Relaxed point defects in SnN2Ca2O (P-3m1)

Each is one defect in a periodic cell, named by the atoms that it adds and removes. Nearby atoms may have rearranged, and its site needn't be the most stable one. Unless it was free, the lattice is the bulk crystal's, which may come from another functional.

Al in place of one Sn atom (AlCa18N18O9Sn8, charge +1), loosely relaxed in r2SCAN+rVV10:
54
Lattice="-9.9623 0 0 -4.9812 -8.6276 0 -4.9812 2.8759 8.2673" pbc="T T T"
Sn -4.948 -2.854 0.006
N -8.121 -0.979 1.094
N -11.651 -6.671 1.188
N -8.318 -6.631 1.203
N -6.599 -3.88 1.182
N -9.948 -3.768 1.172
N -3.303 -3.821 1.187
N -4.926 -0.923 1.179
N -1.74 -0.735 1.334
N -10.541 0.081 1.304
Ca -9.994 -7.635 2.743
Ca -11.622 -4.757 2.739
Ca -8.316 -4.72 2.74
Ca -6.632 -1.88 2.729
Ca -3.307 -1.861 2.748
Ca -9.957 -1.807 2.708
Ca -8.397 0.887 2.7
Ca -4.98 -4.68 2.778
Ca -6.754 -7.603 2.93
O -13.322 -5.75 4.053
O -9.944 -5.729 4.128
O -6.618 -5.673 4.146
O -11.615 -2.84 4.117
O -8.304 -2.827 4.132
O -4.994 -2.835 4.11
O -6.681 0.043 4.097
O -9.965 0.034 4.24
O -3.372 0.017 4.187
Ca -18.239 -6.686 5.512
Ca -14.904 -6.681 5.542
Ca -11.615 -6.645 5.538
Ca -13.305 -3.795 5.473
Ca -9.982 -3.842 5.543
Ca -6.65 -3.799 5.517
Ca -11.605 -0.961 5.534
Ca -8.293 -0.923 5.505
Ca -4.992 -0.908 5.524
N -11.708 -4.705 6.987
N -16.575 -1.855 7.048
N -11.562 0.95 7.022
N -18.284 -4.786 7.134
N -14.95 -4.735 7.067
N -13.294 -1.872 7.05
N -8.254 0.975 7.084
N -14.894 1.073 7.104
N -9.923 -1.97 7.155
Al -14.486 2.672 8.102
Sn -13.25 -5.676 8.231
Sn -11.713 -2.887 8.182
Sn -18.122 -2.801 8.181
Sn -6.583 0.081 8.246
Sn -16.51 -5.752 8.263
Sn -14.93 -2.826 8.265
Sn -13.213 0.016 8.254

Al in place of one Sn atom (AlCa18N18O9Sn8, charge +3, atomic moments summing to 1.3 μB), loosely relaxed in r2SCAN+rVV10:
54
Lattice="-9.9623 0 0 -4.9812 -8.6276 0 -4.9812 2.8759 8.2673" pbc="T T T"
Sn -11.58 -8.625 0
Sn -4.955 -2.852 0.022
N -8.231 -0.946 1.096
N -11.655 -6.672 1.164
N -8.288 -6.659 1.196
N -6.606 -3.874 1.185
N -9.964 -3.772 1.156
N -3.288 -3.816 1.175
N -4.924 -0.914 1.178
N -10.664 -0.001 1.276
N -1.706 -0.767 1.399
Ca -9.982 -7.626 2.742
Ca -11.614 -4.761 2.742
Ca -8.31 -4.725 2.743
Ca -6.629 -1.877 2.724
Ca -8.298 0.915 2.746
Ca -4.964 -4.661 2.794
Ca -9.91 -1.888 2.769
Ca -3.329 -1.888 2.776
Ca -6.769 -7.542 2.983
O -13.309 -5.746 4.07
O -9.937 -5.726 4.13
O -6.606 -5.663 4.149
O -11.605 -2.839 4.126
O -8.292 -2.822 4.135
O -4.973 -2.84 4.114
O -6.667 0.043 4.104
O -3.343 0.027 4.164
O -9.966 0.056 4.166
Ca -18.24 -6.68 5.512
Ca -14.905 -6.677 5.543
Ca -11.602 -6.65 5.527
Ca -13.272 -3.807 5.486
Ca -9.965 -3.832 5.528
Ca -6.639 -3.799 5.508
Ca -11.598 -0.944 5.527
Ca -8.3 -0.914 5.493
Ca -4.978 -0.918 5.498
N -16.577 -1.876 7.015
N -13.295 -1.871 7.04
N -11.571 0.965 7.048
N -18.304 -4.771 7.136
N -11.578 -4.758 7.133
N -14.946 -4.728 7.061
N -8.223 1.003 7.134
N -14.924 1.057 7.091
N -9.928 -1.963 7.17
Al -14.576 2.708 7.998
Sn -13.325 -5.649 8.203
Sn -18.122 -2.797 8.157
Sn -11.739 -2.826 8.16
Sn -16.546 -0.032 8.175
Sn -13.246 0.04 8.249
Sn -14.925 -2.832 8.254

Al in place of one Sn atom (AlCa18N18O9Sn8, atomic moments summing to 0.7 μB), relaxed in r2SCAN+rVV10:
54
Lattice="-9.9623 0 0 -4.9812 -8.6276 0 -4.9812 2.8759 8.2673" pbc="T T T"
Al -14.933 -8.624 0.004
Sn -11.66 -8.622 0.005
Sn -8.257 -8.623 0.004
Sn -4.978 -2.876 0.016
Sn -11.61 -2.842 0.027
Sn -8.311 -2.845 0.026
N -4.98 -6.783 1.158
N -11.624 -6.707 1.204
N -8.297 -6.707 1.203
N -9.96 -3.838 1.206
N -6.633 -3.845 1.203
N -3.325 -3.845 1.204
N -4.979 -0.96 1.197
N -8.343 -0.932 1.175
N -1.615 -0.932 1.177
Ca -9.96 -7.668 2.747
Ca -11.623 -4.783 2.75
Ca -8.3 -4.783 2.749
Ca -4.98 -4.796 2.746
Ca -9.961 -1.893 2.729
Ca -6.646 -1.908 2.742
Ca -3.313 -1.908 2.742
Ca -11.607 0.948 2.73
Ca -8.316 0.948 2.732
O -16.601 -5.747 4.138
O -13.283 -5.748 4.137
O -9.96 -5.75 4.129
O -14.942 -2.87 4.139
O -11.623 -2.87 4.14
O -8.298 -2.871 4.14
O -13.284 0.006 4.141
O -9.961 0.007 4.148
O -6.637 0.007 4.141
Ca -18.276 -6.69 5.545
Ca -14.942 -6.699 5.528
Ca -11.607 -6.689 5.545
Ca -16.608 -3.834 5.538
Ca -13.277 -3.834 5.536
Ca -11.623 -0.957 5.53
Ca -8.298 -0.957 5.529
Ca -14.942 -0.947 5.533
Ca -9.961 -3.849 5.551
N -18.309 -4.812 7.104
N -14.942 -4.783 7.08
N -11.58 -4.808 7.1
N -16.597 -1.897 7.077
N -13.288 -1.897 7.077
N -9.961 -1.903 7.07
N -14.941 1.044 7.127
N -11.622 0.966 7.075
N -8.299 0.967 7.074
Sn -14.943 -2.87 8.263
Sn -11.605 -2.901 8.252
Sn -8.316 -2.9 8.254

Al in place of one Sn atom (AlCa18N18O9Sn8, charge +2, atomic moments summing to 0.7 μB), loosely relaxed in r2SCAN+rVV10:
54
Lattice="-9.9623 0 0 -4.9812 -8.6276 0 -4.9812 2.8759 8.2673" pbc="T T T"
Sn -4.939 -2.859 0.013
Sn -6.567 -0.001 0.005
N -8.173 -0.973 1.121
N -11.646 -6.673 1.181
N -8.305 -6.652 1.189
N -6.595 -3.885 1.179
N -9.943 -3.78 1.171
N -3.293 -3.827 1.187
N -4.921 -0.919 1.18
N -10.652 0.088 1.158
N -1.698 -0.774 1.363
Ca -9.975 -7.631 2.747
Ca -11.607 -4.758 2.745
Ca -8.304 -4.731 2.743
Ca -9.919 -1.862 2.744
Ca -6.621 -1.884 2.732
Ca -8.303 0.92 2.746
Ca -4.967 -4.674 2.787
Ca -3.301 -1.868 2.752
Ca -6.755 -7.596 2.922
O -13.307 -5.747 4.066
O -9.932 -5.73 4.133
O -6.607 -5.681 4.138
O -11.599 -2.839 4.119
O -8.294 -2.829 4.138
O -4.983 -2.837 4.107
O -6.663 0.044 4.108
O -9.953 0.041 4.17
O -3.351 0.018 4.176
Ca -18.228 -6.691 5.501
Ca -14.905 -6.682 5.532
Ca -13.297 -3.794 5.472
Ca -6.643 -3.803 5.513
Ca -11.593 -0.953 5.519
Ca -8.292 -0.918 5.505
Ca -4.982 -0.911 5.514
Ca -11.596 -6.641 5.55
Ca -9.975 -3.847 5.551
N -11.695 -4.707 7.034
N -16.573 -1.856 7.039
N -13.294 -1.865 7.037
N -11.561 0.952 7.044
N -14.957 -4.734 7.066
N -8.245 0.996 7.1
N -14.886 1.054 7.093
N -18.289 -4.785 7.152
N -9.924 -1.974 7.166
Al -14.459 2.634 8.07
Sn -13.3 -5.662 8.209
Sn -11.74 -2.859 8.156
Sn -18.112 -2.791 8.174
Sn -16.54 0.059 8.237
Sn -14.931 -2.819 8.262
Sn -13.22 0.009 8.256

Al in place of one Sn atom (AlCa48N48O24Sn23, charge -1), relaxed in r2SCAN+rVV10:
144
Lattice="4.9812 -8.6276 8.2673 -9.9623 0 8.2673 -6.6416 -11.5035 0" pbc="T T T"
Sn -5.004 -8.668 0
Sn -3.32 -5.751 0
Sn -1.636 -2.832 0
N -6.64 -9.645 1.165
N -4.984 -6.71 1.196
N -3.323 -3.833 1.195
N -1.617 -0.933 1.17
Ca -8.282 -10.557 2.703
Ca -5 -10.555 2.705
Ca -6.641 -7.683 2.721
Ca -3.327 -7.668 2.734
Ca -4.984 -4.789 2.738
Ca -1.663 -4.785 2.734
Ca -3.311 -1.909 2.723
Ca -0.002 -1.893 2.703
O -4.981 -14.377 4.131
O -9.962 -11.505 4.13
O -6.641 -11.503 4.141
O -3.321 -11.504 4.132
O -8.299 -8.628 4.129
O -4.984 -8.626 4.131
O -1.661 -8.626 4.132
O -6.643 -5.752 4.133
O 0 -5.751 4.133
O -3.323 -5.749 4.134
O -4.983 -2.873 4.135
O -1.663 -2.874 4.131
Ca -6.641 -15.336 5.52
Ca -3.321 -15.343 5.529
Ca -11.626 -12.458 5.53
Ca -8.303 -12.461 5.521
Ca -4.983 -12.463 5.522
Ca -1.66 -12.465 5.527
Ca -9.961 -9.59 5.521
Ca -6.643 -9.587 5.52
Ca -3.324 -9.587 5.521
Ca 0.005 -9.583 5.531
Ca -8.302 -6.71 5.525
Ca -4.985 -6.71 5.524
Ca -1.658 -6.708 5.526
Ca 1.674 -6.717 5.544
Ca -6.649 -3.83 5.533
Ca -3.324 -3.83 5.524
N -4.981 -16.298 7.071
N -1.659 -16.288 7.067
N -9.961 -13.419 7.072
N -6.642 -13.421 7.072
N -3.321 -13.419 7.07
N 0 -13.42 7.069
N -11.623 -10.542 7.073
N -8.302 -10.544 7.072
N -4.981 -10.543 7.072
N -1.661 -10.544 7.069
N 1.654 -10.548 7.066
N -9.959 -7.67 7.068
N -6.642 -7.667 7.071
N -3.32 -7.667 7.069
N 0.003 -7.666 7.071
N 3.368 -7.694 7.098
N -8.304 -4.791 7.073
N -4.981 -4.792 7.07
N -1.662 -4.79 7.069
N -6.635 -1.919 7.069
Sn -3.292 -17.299 8.266
Sn -11.628 -14.375 8.27
Sn -8.302 -14.38 8.267
Sn -4.974 -14.389 8.267
Sn -1.658 -14.384 8.268
Al -16.597 -11.496 8.266
Sn -13.334 -11.502 8.269
Sn -9.973 -11.502 8.269
Sn -6.642 -11.505 8.267
Sn -3.317 -11.505 8.268
Sn 0.006 -11.502 8.269
Sn -11.627 -8.628 8.266
Sn -8.304 -8.626 8.267
Sn -4.98 -8.625 8.268
Sn -1.649 -8.628 8.266
Sn 1.714 -8.629 8.267
Sn -3.32 -5.75 8.267
Sn 0.006 -5.755 8.265
Sn -9.964 -5.746 8.267
Sn -6.648 -5.741 8.268
Sn -8.329 -2.829 8.268
N -14.989 -12.435 9.437
N -4.986 -18.211 9.466
N -9.96 -15.34 9.466
N -6.64 -15.339 9.465
N -3.318 -15.34 9.463
N -11.624 -12.464 9.464
N -8.302 -12.463 9.466
N -4.98 -12.463 9.464
N -1.663 -12.461 9.467
N -13.277 -9.582 9.468
N -9.961 -9.587 9.466
N -6.641 -9.587 9.463
N -3.32 -9.587 9.463
N 0 -9.589 9.462
N -11.622 -6.711 9.466
N -8.301 -6.711 9.465
N -4.98 -6.709 9.463
N -1.661 -6.712 9.463
N -9.962 -3.842 9.467
N -6.641 -3.832 9.463
Ca -8.298 -16.301 11.01
Ca -4.973 -16.301 11.002
Ca -13.296 -13.413 10.991
Ca -9.963 -13.422 11.009
Ca -6.637 -13.421 11.011
Ca -3.32 -13.421 11.01
Ca -11.627 -10.547 11.004
Ca -8.298 -10.543 11.015
Ca -4.979 -10.543 11.015
Ca -1.662 -10.541 11.014
Ca -9.961 -7.665 11.008
Ca -6.639 -7.667 11.013
Ca -3.319 -7.669 11.014
Ca 0.004 -7.672 11.005
Ca -8.302 -4.787 11.006
Ca -4.981 -4.794 11.014
O -9.959 -17.257 12.404
O -6.639 -17.258 12.4
O -11.622 -14.38 12.401
O -8.299 -14.382 12.401
O -4.98 -14.38 12.402
O -9.961 -11.504 12.402
O -6.639 -11.504 12.404
O -3.323 -11.503 12.406
O -8.3 -8.626 12.403
O -4.98 -8.627 12.394
O -1.661 -8.626 12.405
O -6.641 -5.753 12.404
Ca -11.621 -18.236 13.83
Ca -8.312 -18.222 13.813
Ca -9.959 -15.345 13.801
Ca -6.638 -15.342 13.797
Ca -8.295 -12.462 13.801
Ca -4.982 -12.448 13.813
Ca -6.621 -9.575 13.832
Ca -3.339 -9.575 13.831
N -8.3 -16.298 15.339
N -6.638 -13.42 15.339
N -10.01 -19.199 15.369
N -4.981 -10.488 15.368
